Relaxed structures from a DFT study of these cases:
- the reaction Sn(acac)3* + F* + Hacac(g) → Sn(acac)4* + HF(g) at a top Sn atom (originally bonded to 5 O and 1 F) on fluorinated rutile SnO2(110), with 9.3 F per nm²
- the reaction Sn(acac)4* → Sn vacancy + Sn(acac)4(g) at a top Sn atom (originally bonded to 5 O and 1 F) on fluorinated rutile SnO2(110), with 9.3 F per nm²
- the reaction Sn* + 4 F* → Sn vacancy + SnF4(g) at a top Sn atom (originally bonded to 5 O and 1 F) on fluorinated rutile SnO2(110), with 9.3 F per nm²
- the reaction Sn* + 4 F* + 4 Hacac(g) → Sn vacancy + Sn(acac)4(g) + 4 HF(g) at a top Sn atom (originally bonded to 5 O and 1 F) on fluorinated rutile SnO2(110), with 9.3 F per nm²
- the reaction Sn(acac)3* + F* + Sn(acac)2(g) → Sn(acac)4* + SnF(acac)(g) at a top Sn atom (originally bonded to 5 O and 1 F) on fluorinated rutile SnO2(110), with 9.3 F per nm²
- the reaction Sn* + 4 F* + 4 Sn(acac)2(g) → Sn vacancy + Sn(acac)4(g) + 4 SnF(acac)(g) at a top Sn atom (originally bonded to 5 O and 1 F) on fluorinated rutile SnO2(110), with 9.3 F per nm²
- a top Sn atom (originally bonded to 5 O and 1 F) carrying 3 acac (the surface has 3 F fewer) on fluorinated rutile SnO2(110), with 9.3 F per nm²
- a top Sn atom (originally bonded to 5 O and 1 F) carrying 4 acac (the surface has 4 F fewer) on fluorinated rutile SnO2(110), with 9.3 F per nm²

They can include metastable forms and reference structures, such as a clean host or a free molecule. Learned potentials proposed many of the starting structures, and made any amorphous part.

A slab (C20F20H28O92Sn48), relaxed in r2SCAN+rVV10 with the first 78 atoms held:
208
Lattice="11.7086 0 0 4.0184 10.9974 0 0 0 35" pbc="T T F"
F 2.622 1.834 6.001
F 5.241 3.667 6.001
F 7.865 5.499 6.001
F 10.487 7.33 6.001
F 13.108 9.16 6
F 4.019 10.996 6
F 7.162 0.92 6.77
F 9.783 2.751 6.77
F 12.404 4.586 6.769
F 3.317 6.419 6.77
F 5.939 8.251 6.77
F 8.559 10.085 6.769
Sn 11.705 0.003 7.896
Sn 2.618 1.837 7.897
Sn 5.239 3.67 7.898
Sn 7.86 5.502 7.898
Sn 10.481 7.336 7.897
Sn 13.102 9.168 7.897
O 9.626 0.187 8.003
O 4.697 1.655 8.011
O 12.247 2.02 8.004
O 7.318 3.487 8.01
O 3.159 3.853 8.006
O 9.939 5.321 8.011
O 5.781 5.686 8.006
O 12.56 7.154 8.012
O 8.402 7.519 8.005
O 3.473 8.987 8.01
O 11.023 9.352 8.005
O 6.094 10.82 8.011
Sn 5.851 0.004 8.1
Sn 8.472 1.837 8.101
Sn 11.093 3.67 8.098
Sn 13.714 5.503 8.1
Sn 4.627 7.336 8.1
Sn 7.248 9.169 8.099
O 7.161 0.921 9.353
O 9.782 2.755 9.352
O 12.402 4.587 9.352
O 3.316 6.42 9.352
O 5.937 8.254 9.352
O 8.558 10.087 9.352
O 11.704 0.006 9.982
O 2.617 1.838 9.983
O 5.239 3.671 9.983
O 7.86 5.503 9.983
O 10.481 7.336 9.983
O 13.102 9.17 9.983
Sn 1.308 0.92 11.277
Sn 3.929 2.753 11.277
Sn 6.55 4.586 11.278
Sn 9.171 6.419 11.278
Sn 11.792 8.252 11.277
Sn 14.413 10.085 11.277
O 9.217 0.772 11.363
Sn 7.162 0.921 11.416
O 5.106 1.071 11.364
O 11.839 2.604 11.364
Sn 9.783 2.753 11.415
O 7.727 2.903 11.363
O 2.751 4.437 11.364
Sn 12.404 4.586 11.414
O 10.348 4.736 11.364
O 5.373 6.27 11.362
Sn 3.317 6.42 11.415
O 12.969 6.569 11.362
O 7.994 8.103 11.363
Sn 5.938 8.252 11.415
O 3.882 8.402 11.363
O 10.614 9.936 11.362
Sn 8.559 10.085 11.415
O 6.503 10.235 11.362
O 11.706 0.004 12.594
O 2.618 1.837 12.595
O 5.239 3.671 12.595
O 7.86 5.504 12.595
O 10.482 7.336 12.595
O 13.102 9.169 12.594
O 7.137 0.905 13.403
O 9.764 2.74 13.448
O 12.391 4.574 13.45
O 3.321 6.421 13.438
O 5.97 8.275 13.457
O 8.581 10.102 13.475
Sn 2.61 1.847 14.636
Sn 5.248 3.664 14.65
Sn 7.853 5.51 14.642
Sn 10.488 7.328 14.645
Sn 4.018 10.991 14.634
O 9.671 0.141 14.687
O 4.648 1.705 14.722
Sn 8.418 1.799 14.739
O 12.256 1.984 14.689
O 7.293 3.547 14.681
Sn 11.073 3.657 14.743
O 3.182 3.837 14.696
O 9.911 5.344 14.693
Sn 13.703 5.495 14.723
O 5.796 5.663 14.691
O 12.55 7.175 14.691
Sn 4.652 7.353 14.718
O 8.433 7.484 14.722
O 3.456 9.006 14.688
Sn 13.098 9.175 14.654
O 11.053 9.29 14.716
O 6.073 10.86 14.716
Sn 5.886 0.029 14.841
Sn 7.282 9.193 14.792
O 7.184 0.946 16.019
O 9.746 2.744 16.015
O 3.32 6.425 15.995
O 12.394 4.58 16.071
O 5.94 8.245 16.08
O 8.574 10.09 16.097
O 2.526 1.934 16.705
O 5.244 3.714 16.741
O 7.834 5.523 16.732
O 10.536 7.234 16.725
O 13.139 9.135 16.742
O 4.033 10.96 16.716
Sn 1.303 0.913 17.954
Sn 3.933 2.737 17.956
Sn 9.655 2.666 18.009
Sn 6.58 4.551 18.025
Sn 3.32 6.429 17.976
Sn 9.166 6.421 17.975
Sn 11.771 8.271 18.003
Sn 14.396 10.12 18.001
O 11.772 2.554 18.136
O 2.787 4.452 18.133
Sn 12.363 4.551 18.135
O 12.984 6.591 18.148
O 8.041 8.114 18.132
O 3.855 8.4 18.146
O 6.523 10.274 18.099
O 10.286 4.696 18.162
O 5.356 6.237 18.16
Sn 5.982 8.283 18.154
Sn 8.683 10.155 18.191
O 4.894 1.113 18.277
O 10.604 9.767 18.271
O 9.445 0.772 18.448
O 7.82 3.126 18.524
F 2.446 1.967 19.312
F 10.524 7.148 19.345
F 13.191 9.079 19.337
F 5.173 3.747 19.356
F 7.787 5.71 19.351
F 4.182 10.888 19.35
F 12.464 4.56 20.068
F 5.866 8.207 20.094
O 8.354 10.098 20.302
H 2.419 6.011 20.366
H 4.064 6.905 20.443
C 4.627 0.12 21.011
H 9.201 0.171 20.972
H 8.282 1.697 20.976
H 10.515 4.583 21.018
C 3.175 6.533 20.964
C 5.925 0.642 21.153
C 11.123 10.936 21.246
H 8.753 4.384 21.321
O 11.183 9.628 21.283
H 2.543 0.471 21.387
C 8.372 0.71 21.429
H 5.992 1.706 21.352
C 3.515 0.8 21.748
H 3.598 1.883 21.65
C 9.704 4.711 21.738
H 3.533 5.776 21.669
C 14.212 7.645 21.724
H 4.251 8.865 21.699
H 7.56 6.348 21.865
O 13.001 7.42 22.037
C 3.247 8.763 22.088
H 6.685 9.139 22.069
C 9.661 6.142 22.173
C 8.456 6.831 22.225
H 8.574 0.815 22.499
O 10.789 6.62 22.539
H 9.955 4.092 22.605
H 3.615 0.563 22.811
C 8.34 8.08 22.829
H 10.981 0.743 22.958
Sn 11.466 8.559 22.994
C 6.975 8.667 23.012
C 14.471 9.688 23.009
H 6.235 7.894 23.22
H 4.679 10.665 23.185
O 9.317 8.776 23.27
C 15.344 10.825 23.45
O 13.311 9.645 23.538
H 6.986 9.407 23.81
O 11.01 10.389 24.069
H 15.243 10.973 24.526
O 11.733 7.699 24.852
H 5.837 1.321 25.301
C 11.065 10.571 25.315
H 7.562 1.628 25.404
C 6.762 0.977 25.766
C 11.69 8.262 26.007
C 11.377 9.588 26.272
H 6.69 1.066 26.847
H 13.031 6.949 26.994
H 11.346 6.469 27.091
C 12.016 7.33 27.134
H 11.38 9.892 27.309
H 11.937 7.81 28.106

A slab (C20F20H28O92Sn48), relaxed in r2SCAN+rVV10 with the first 78 atoms held:
208
Lattice="11.7086 0 0 4.0184 10.9974 0 0 0 35" pbc="T T F"
F 2.622 1.834 6.001
F 5.241 3.667 6.001
F 7.865 5.499 6.001
F 10.487 7.33 6.001
F 13.108 9.16 6
F 4.019 10.996 6
F 7.162 0.92 6.77
F 9.783 2.751 6.77
F 12.404 4.586 6.769
F 3.317 6.419 6.77
F 5.939 8.251 6.77
F 8.559 10.085 6.769
Sn 11.705 0.003 7.896
Sn 2.618 1.837 7.897
Sn 5.239 3.67 7.898
Sn 7.86 5.502 7.898
Sn 10.481 7.336 7.897
Sn 13.102 9.168 7.897
O 9.626 0.187 8.003
O 4.697 1.655 8.011
O 12.247 2.02 8.004
O 7.318 3.487 8.01
O 3.159 3.853 8.006
O 9.939 5.321 8.011
O 5.781 5.686 8.006
O 12.56 7.154 8.012
O 8.402 7.519 8.005
O 3.473 8.987 8.01
O 11.023 9.352 8.005
O 6.094 10.82 8.011
Sn 5.851 0.004 8.1
Sn 8.472 1.837 8.101
Sn 11.093 3.67 8.098
Sn 13.714 5.503 8.1
Sn 4.627 7.336 8.1
Sn 7.248 9.169 8.099
O 7.161 0.921 9.353
O 9.782 2.755 9.352
O 12.402 4.587 9.352
O 3.316 6.42 9.352
O 5.937 8.254 9.352
O 8.558 10.087 9.352
O 11.704 0.006 9.982
O 2.617 1.838 9.983
O 5.239 3.671 9.983
O 7.86 5.503 9.983
O 10.481 7.336 9.983
O 13.102 9.17 9.983
Sn 1.308 0.92 11.277
Sn 3.929 2.753 11.277
Sn 6.55 4.586 11.278
Sn 9.171 6.419 11.278
Sn 11.792 8.252 11.277
Sn 14.413 10.085 11.277
O 9.217 0.772 11.363
Sn 7.162 0.921 11.416
O 5.106 1.071 11.364
O 11.839 2.604 11.364
Sn 9.783 2.753 11.415
O 7.727 2.903 11.363
O 2.751 4.437 11.364
Sn 12.404 4.586 11.414
O 10.348 4.736 11.364
O 5.373 6.27 11.362
Sn 3.317 6.42 11.415
O 12.969 6.569 11.362
O 7.994 8.103 11.363
Sn 5.938 8.252 11.415
O 3.882 8.402 11.363
O 10.614 9.936 11.362
Sn 8.559 10.085 11.415
O 6.503 10.235 11.362
O 11.706 0.004 12.594
O 2.618 1.837 12.595
O 5.239 3.671 12.595
O 7.86 5.504 12.595
O 10.482 7.336 12.595
O 13.102 9.169 12.594
O 7.17 0.936 13.403
O 3.304 6.447 13.45
O 8.558 10.127 13.444
O 9.758 2.745 13.491
O 12.386 4.583 13.46
O 5.921 8.278 13.452
Sn 11.693 0.015 14.639
O 9.659 0.159 14.648
Sn 2.615 1.859 14.633
Sn 7.848 5.516 14.619
Sn 10.472 7.322 14.641
O 8.423 7.498 14.635
Sn 13.087 9.192 14.64
Sn 5.902 0.045 14.75
O 4.656 1.711 14.714
O 12.266 1.994 14.686
O 7.294 3.539 14.683
Sn 5.249 3.675 14.653
O 3.189 3.84 14.696
O 9.912 5.336 14.697
Sn 13.705 5.508 14.746
O 5.784 5.665 14.675
O 12.534 7.192 14.74
O 3.447 9.029 14.734
Sn 7.26 9.184 14.731
O 11.036 9.292 14.679
O 6.061 10.868 14.749
Sn 8.428 1.816 14.821
Sn 11.064 3.649 14.786
Sn 4.627 7.352 14.775
O 7.159 0.9 16.028
O 3.317 6.404 16.046
O 8.59 10.103 16
O 12.415 4.542 16.064
O 5.987 8.252 16.063
O 9.786 2.669 16.169
O 7.83 5.54 16.645
O 11.611 0.133 16.733
O 2.584 1.931 16.714
O 10.394 7.289 16.714
O 13.041 9.302 16.713
O 5.287 3.698 16.759
O 12.916 6.627 17.932
Sn 11.703 8.29 17.904
O 3.881 8.487 17.893
Sn 1.338 0.937 17.951
Sn 3.956 2.754 17.987
Sn 6.538 4.717 17.994
Sn 9.085 6.395 18.034
Sn 14.41 10.096 17.998
Sn 8.677 10.195 17.994
F 7.804 2.991 18.128
Sn 12.41 4.616 18.113
O 10.331 4.706 18.112
O 5.301 6.331 18.133
Sn 3.263 6.512 18.099
Sn 5.966 8.321 18.146
O 6.571 10.318 18.055
O 11.871 2.584 18.215
Sn 9.818 2.721 18.239
O 2.807 4.462 18.162
O 8.037 8.19 18.17
O 4.886 1.099 18.427
O 10.524 9.75 18.439
O 9.549 0.75 18.911
F 13.105 9.059 19.198
F 4.278 10.788 19.25
F 5.278 3.713 19.314
O 7.791 5.526 19.271
F 10.563 7.146 19.295
F 2.484 1.955 19.356
F 12.489 4.771 20.042
O 3 7.139 20.026
F 5.859 8.387 20.071
O 9.774 2.882 20.391
H 10.263 5.734 20.821
H 4.623 5.181 20.931
O 7.566 1.837 21.022
H 9.918 8.256 21.032
Sn 9.351 0.655 21.065
H 2.917 4.761 21.089
H 8.649 5.103 21.14
C 3.348 6.827 21.223
O 14.426 9.778 21.236
O 11.961 10.113 21.193
C 10.246 3.699 21.322
O 11.455 1.106 21.35
C 6.42 1.537 21.513
H 4.566 2.608 21.515
C 9.688 5.06 21.458
C 3.708 5.406 21.483
H 6.019 3.63 21.642
C 10.75 10.113 21.603
C 5.947 0.252 21.745
C 5.567 2.69 21.94
H 2.146 1.187 21.987
C 11.933 2.087 21.994
C 10.198 8.77 21.953
H 4.953 0.145 22.158
C 11.261 3.302 22.157
C 3.427 7.759 22.243
C 14.942 9.158 22.22
H 10.975 8.184 22.443
H 3.876 5.203 22.539
H 9.81 5.409 22.484
C 1.58 1.892 22.595
H 9.316 8.853 22.586
H 2.114 2.836 22.684
H 11.667 4.039 22.837
O 9.337 1.091 23.05
H 5.467 2.662 23.03
H 8.04 3.424 23.082
H 3.781 7.37 23.188
H 4.808 10.139 23.183
C 3.766 9.893 23.413
H 1.462 1.463 23.596
H 14.92 10.802 23.61
C 8.465 1.515 23.94
C 8.335 3.004 24.046
O 12.554 9.543 24.1
H 9.312 3.431 24.288
H 3.75 9.256 24.294
C 7.777 0.692 24.784
H 7.615 3.301 24.807
C 11.818 10.238 24.791
H 9.801 9.858 25.446
H 7.119 1.173 25.499
H 10.934 8.505 25.695
C 10.821 9.586 25.732
H 10.966 9.939 26.756

A slab (C20F20H28O92Sn48), relaxed in r2SCAN+rVV10 with the first 78 atoms held:
208
Lattice="11.7086 0 0 4.0184 10.9974 0 0 0 35" pbc="T T F"
F 2.622 1.834 6.001
F 5.241 3.667 6.001
F 7.865 5.499 6.001
F 10.487 7.33 6.001
F 13.108 9.16 6
F 4.019 10.996 6
F 7.162 0.92 6.77
F 9.783 2.751 6.77
F 12.404 4.586 6.769
F 3.317 6.419 6.77
F 5.939 8.251 6.77
F 8.559 10.085 6.769
Sn 11.705 0.003 7.896
Sn 2.618 1.837 7.897
Sn 5.239 3.67 7.898
Sn 7.86 5.502 7.898
Sn 10.481 7.336 7.897
Sn 13.102 9.168 7.897
O 9.626 0.187 8.003
O 4.697 1.655 8.011
O 12.247 2.02 8.004
O 7.318 3.487 8.01
O 3.159 3.853 8.006
O 9.939 5.321 8.011
O 5.781 5.686 8.006
O 12.56 7.154 8.012
O 8.402 7.519 8.005
O 3.473 8.987 8.01
O 11.023 9.352 8.005
O 6.094 10.82 8.011
Sn 5.851 0.004 8.1
Sn 8.472 1.837 8.101
Sn 11.093 3.67 8.098
Sn 13.714 5.503 8.1
Sn 4.627 7.336 8.1
Sn 7.248 9.169 8.099
O 7.161 0.921 9.353
O 9.782 2.755 9.352
O 12.402 4.587 9.352
O 3.316 6.42 9.352
O 5.937 8.254 9.352
O 8.558 10.087 9.352
O 11.704 0.006 9.982
O 2.617 1.838 9.983
O 5.239 3.671 9.983
O 7.86 5.503 9.983
O 10.481 7.336 9.983
O 13.102 9.17 9.983
Sn 1.308 0.92 11.277
Sn 3.929 2.753 11.277
Sn 6.55 4.586 11.278
Sn 9.171 6.419 11.278
Sn 11.792 8.252 11.277
Sn 14.413 10.085 11.277
O 9.217 0.772 11.363
Sn 7.162 0.921 11.416
O 5.106 1.071 11.364
O 11.839 2.604 11.364
Sn 9.783 2.753 11.415
O 7.727 2.903 11.363
O 2.751 4.437 11.364
Sn 12.404 4.586 11.414
O 10.348 4.736 11.364
O 5.373 6.27 11.362
Sn 3.317 6.42 11.415
O 12.969 6.569 11.362
O 7.994 8.103 11.363
Sn 5.938 8.252 11.415
O 3.882 8.402 11.363
O 10.614 9.936 11.362
Sn 8.559 10.085 11.415
O 6.503 10.235 11.362
O 11.706 0.004 12.594
O 2.618 1.837 12.595
O 5.239 3.671 12.595
O 7.86 5.504 12.595
O 10.482 7.336 12.595
O 13.102 9.169 12.594
O 7.138 0.904 13.403
O 9.764 2.739 13.448
O 12.392 4.574 13.45
O 3.321 6.42 13.438
O 5.97 8.274 13.457
O 8.581 10.102 13.475
Sn 2.611 1.847 14.636
Sn 5.249 3.663 14.65
Sn 7.854 5.51 14.642
Sn 10.489 7.328 14.645
Sn 4.019 10.99 14.634
O 9.671 0.14 14.688
O 4.649 1.704 14.721
Sn 8.418 1.798 14.739
O 12.256 1.984 14.69
O 7.293 3.546 14.68
Sn 11.073 3.656 14.743
O 3.182 3.836 14.697
O 9.912 5.344 14.693
Sn 13.703 5.494 14.723
O 5.797 5.662 14.692
O 12.55 7.175 14.691
Sn 4.653 7.352 14.718
O 8.433 7.483 14.723
O 3.457 9.006 14.688
Sn 13.098 9.175 14.654
O 11.053 9.29 14.716
O 6.073 10.859 14.715
Sn 5.887 0.028 14.84
Sn 7.283 9.192 14.792
O 7.184 0.946 16.019
O 9.746 2.743 16.015
O 3.321 6.424 15.995
O 12.395 4.579 16.07
O 5.941 8.245 16.08
O 8.574 10.091 16.097
O 2.528 1.931 16.706
O 5.245 3.711 16.742
O 7.836 5.521 16.732
O 10.538 7.232 16.725
O 13.14 9.133 16.742
O 4.035 10.958 16.716
Sn 1.305 0.911 17.955
Sn 3.935 2.735 17.957
Sn 9.656 2.664 18.009
Sn 6.582 4.549 18.026
Sn 3.321 6.427 17.976
Sn 9.168 6.419 17.974
Sn 11.773 8.269 18.003
Sn 14.398 10.118 18.001
O 11.773 2.553 18.135
O 2.788 4.45 18.132
Sn 12.365 4.549 18.135
O 12.986 6.589 18.148
O 8.043 8.113 18.13
O 3.857 8.399 18.147
O 6.525 10.272 18.102
O 10.288 4.694 18.161
O 5.358 6.235 18.159
Sn 5.983 8.281 18.154
Sn 8.684 10.153 18.19
O 4.894 1.111 18.284
O 10.606 9.766 18.268
O 9.445 0.77 18.447
O 7.821 3.124 18.523
F 2.445 1.965 19.313
F 10.525 7.147 19.345
F 13.194 9.076 19.337
F 5.174 3.747 19.356
F 7.788 5.709 19.35
F 4.182 10.887 19.35
F 12.464 4.557 20.067
F 5.868 8.205 20.094
O 8.363 10.09 20.303
H 2.419 6.015 20.354
H 4.067 6.903 20.443
C 4.641 0.111 21.011
H 9.219 0.139 20.991
H 8.308 1.669 20.96
H 10.506 4.578 21.003
C 3.175 6.531 20.958
C 5.94 0.629 21.153
C 11.136 10.919 21.245
H 6.012 1.693 21.348
H 8.748 4.371 21.321
O 11.192 9.611 21.279
H 2.557 0.485 21.375
C 8.387 0.689 21.43
H 3.629 1.877 21.679
C 9.701 4.701 21.73
H 3.527 5.767 21.659
C 14.211 7.638 21.723
H 4.24 8.871 21.69
C 3.529 0.793 21.751
H 7.555 6.334 21.872
O 13.003 7.404 22.045
C 3.241 8.759 22.087
H 6.681 9.13 22.075
C 9.657 6.131 22.17
C 8.452 6.818 22.229
H 8.577 0.81 22.5
O 10.786 6.609 22.532
H 9.962 4.081 22.594
H 3.614 0.528 22.81
C 8.336 8.068 22.831
H 10.995 0.721 22.962
Sn 11.468 8.545 22.993
C 6.971 8.655 23.017
C 14.468 9.671 23.023
H 6.23 7.883 23.224
H 4.68 10.636 23.22
O 9.315 8.765 23.268
C 15.342 10.805 23.468
O 13.311 9.62 23.557
H 6.985 9.393 23.817
O 11.008 10.387 24.047
H 15.225 10.965 24.54
O 11.705 7.691 24.858
H 5.619 1.227 25.249
C 10.937 10.546 25.295
H 7.32 1.631 25.395
C 6.55 0.935 25.737
C 11.548 8.238 26.011
C 11.18 9.553 26.263
H 6.442 1.019 26.817
H 11.166 6.423 27.041
H 12.837 6.952 27.1
C 11.804 7.302 27.152
H 11.081 9.842 27.299
H 11.625 7.767 28.119

A slab (C20F20H28O92Sn48), relaxed in r2SCAN+rVV10 with the first 78 atoms held:
208
Lattice="11.7086 0 0 4.0184 10.9974 0 0 0 35" pbc="T T F"
F 2.622 1.834 6.001
F 5.241 3.667 6.001
F 7.865 5.499 6.001
F 10.487 7.33 6.001
F 13.108 9.16 6
F 4.019 10.996 6
F 7.162 0.92 6.77
F 9.783 2.751 6.77
F 12.404 4.586 6.769
F 3.317 6.419 6.77
F 5.939 8.251 6.77
F 8.559 10.085 6.769
Sn 11.705 0.003 7.896
Sn 2.618 1.837 7.897
Sn 5.239 3.67 7.898
Sn 7.86 5.502 7.898
Sn 10.481 7.336 7.897
Sn 13.102 9.168 7.897
O 9.626 0.187 8.003
O 4.697 1.655 8.011
O 12.247 2.02 8.004
O 7.318 3.487 8.01
O 3.159 3.853 8.006
O 9.939 5.321 8.011
O 5.781 5.686 8.006
O 12.56 7.154 8.012
O 8.402 7.519 8.005
O 3.473 8.987 8.01
O 11.023 9.352 8.005
O 6.094 10.82 8.011
Sn 5.851 0.004 8.1
Sn 8.472 1.837 8.101
Sn 11.093 3.67 8.098
Sn 13.714 5.503 8.1
Sn 4.627 7.336 8.1
Sn 7.248 9.169 8.099
O 7.161 0.921 9.353
O 9.782 2.755 9.352
O 12.402 4.587 9.352
O 3.316 6.42 9.352
O 5.937 8.254 9.352
O 8.558 10.087 9.352
O 11.704 0.006 9.982
O 2.617 1.838 9.983
O 5.239 3.671 9.983
O 7.86 5.503 9.983
O 10.481 7.336 9.983
O 13.102 9.17 9.983
Sn 1.308 0.92 11.277
Sn 3.929 2.753 11.277
Sn 6.55 4.586 11.278
Sn 9.171 6.419 11.278
Sn 11.792 8.252 11.277
Sn 14.413 10.085 11.277
O 9.217 0.772 11.363
Sn 7.162 0.921 11.416
O 5.106 1.071 11.364
O 11.839 2.604 11.364
Sn 9.783 2.753 11.415
O 7.727 2.903 11.363
O 2.751 4.437 11.364
Sn 12.404 4.586 11.414
O 10.348 4.736 11.364
O 5.373 6.27 11.362
Sn 3.317 6.42 11.415
O 12.969 6.569 11.362
O 7.994 8.103 11.363
Sn 5.938 8.252 11.415
O 3.882 8.402 11.363
O 10.614 9.936 11.362
Sn 8.559 10.085 11.415
O 6.503 10.235 11.362
O 11.706 0.004 12.594
O 2.618 1.837 12.595
O 5.239 3.671 12.595
O 7.86 5.504 12.595
O 10.482 7.336 12.595
O 13.102 9.169 12.594
O 7.171 0.936 13.403
O 8.56 10.127 13.444
O 9.76 2.744 13.494
O 12.385 4.581 13.464
O 3.302 6.444 13.451
O 5.921 8.278 13.451
Sn 11.693 0.015 14.637
Sn 2.614 1.859 14.632
Sn 5.249 3.674 14.649
Sn 7.85 5.516 14.617
Sn 10.472 7.321 14.64
O 8.424 7.5 14.635
Sn 13.088 9.19 14.64
Sn 5.903 0.045 14.749
O 9.659 0.158 14.652
O 4.655 1.71 14.713
O 12.266 1.993 14.689
O 7.294 3.54 14.681
O 3.187 3.84 14.696
O 9.913 5.336 14.694
O 5.784 5.666 14.674
O 12.534 7.19 14.741
O 3.448 9.028 14.733
Sn 7.261 9.186 14.73
O 11.037 9.292 14.681
O 6.061 10.868 14.747
Sn 8.43 1.818 14.823
Sn 11.064 3.65 14.795
Sn 13.702 5.505 14.752
Sn 4.626 7.35 14.772
O 7.159 0.901 16.028
O 3.313 6.408 16.049
O 8.592 10.105 16
O 12.412 4.543 16.078
O 5.984 8.254 16.061
O 9.785 2.67 16.176
O 7.837 5.543 16.638
O 11.615 0.126 16.731
O 2.581 1.933 16.712
O 5.282 3.701 16.748
O 10.4 7.28 16.715
O 13.048 9.288 16.713
Sn 1.337 0.938 17.95
Sn 11.705 8.281 17.905
O 3.884 8.482 17.916
Sn 3.958 2.755 17.979
Sn 6.538 4.719 17.977
Sn 9.087 6.397 18.037
O 12.919 6.62 17.96
Sn 14.414 10.091 17.992
Sn 8.686 10.197 17.995
F 7.79 2.989 18.105
Sn 12.408 4.607 18.136
O 10.329 4.704 18.131
O 5.303 6.335 18.127
Sn 3.266 6.506 18.102
Sn 5.974 8.323 18.139
O 6.575 10.321 18.053
O 11.858 2.577 18.229
O 2.808 4.46 18.166
O 8.044 8.195 18.164
Sn 9.802 2.723 18.252
O 4.887 1.101 18.431
O 10.541 9.758 18.425
O 9.539 0.737 18.897
F 13.113 9.047 19.199
F 4.283 10.789 19.246
F 5.283 3.716 19.295
O 7.777 5.537 19.256
F 10.554 7.159 19.302
F 2.487 1.955 19.352
F 12.495 4.735 20.067
O 3.015 7.088 20.059
F 5.885 8.39 20.068
O 9.621 2.866 20.399
H 9.955 5.711 20.793
H 5.084 5.438 20.937
Sn 9.324 0.641 21.037
O 7.463 1.662 20.983
H 3.46 4.743 21.011
H 4.445 2.304 21.174
C 3.556 6.856 21.199
O 14.5 9.78 21.187
O 11.4 1.177 21.298
H 8.399 5.021 21.269
O 12.044 9.985 21.28
C 6.309 1.287 21.384
C 10.054 3.695 21.351
C 4.117 5.499 21.444
C 9.459 5.035 21.491
H 9.338 8.307 21.501
C 10.79 9.894 21.526
C 9.912 10.964 21.547
H 11.038 7.777 21.616
H 5.818 3.345 21.651
C 5.356 2.373 21.771
H 2.074 1.314 21.93
C 10.318 8.53 21.924
H 8.889 10.784 21.853
C 11.836 2.176 21.952
C 3.423 9.211 22.13
C 11.093 3.334 22.17
C 3.674 7.826 22.186
H 2.031 3.034 22.412
C 1.522 2.073 22.482
H 4.279 5.3 22.502
H 9.633 5.397 22.502
H 5.069 2.227 22.816
H 11.46 4.07 22.87
H 5.019 10.329 22.901
O 9.28 1 23.042
H 10.222 8.498 23.015
H 4.177 7.492 23.084
C 4.032 10.011 23.249
H 1.482 1.783 23.537
O 8.021 3.548 23.491
H 15.16 10.898 23.483
H 12.623 9.518 23.567
C 8.413 0.627 23.96
H 4.171 9.398 24.138
C 7.4 2.906 24.329
C 12.525 10.195 24.417
C 7.548 1.486 24.577
H 6.253 4.634 24.874
H 11.668 9.907 25.024
H 13.427 10.078 25.024
H 5.43 3.086 25.224
C 6.388 3.611 25.218
H 6.928 1.063 25.359
H 6.748 3.623 26.251
